Relaxed surfaces of InSbS4 (P2/m)

Miller indices refer to the conventional cell with roughly a = 6.5 Å, b = 3.7 Å, c = 6.6 Å, beta = 90.1°. A slab's termination, or an adsorbate's site, needn't be the most stable one. Unless it was free, the lattice is the bulk crystal's, which may come from another functional.

A (001) slab (3 In, 12 S and 3 Sb atoms), relaxed in r2SCAN+rVV10:
18
Lattice="3.6655 0 0 0 6.3804 0 0 0 29.1231" pbc="T T F"
S 1.833 1.159 7.201
S 0 4.188 7.154
In 0 0.003 8.643
Sb 1.833 3.186 8.644
S 0 2.194 10.131
S 1.833 5.221 10.092
S 1.833 1.177 13.109
S 0 4.215 13.078
In 0 0.023 14.562
Sb 1.833 3.213 14.562
S 0 2.211 16.045
S 1.833 5.249 16.014
S 1.833 1.205 19.031
S 0 4.232 18.992
In 0 0.043 20.48
Sb 1.833 3.24 20.479
S 1.833 5.267 21.922
S 0 2.239 21.969
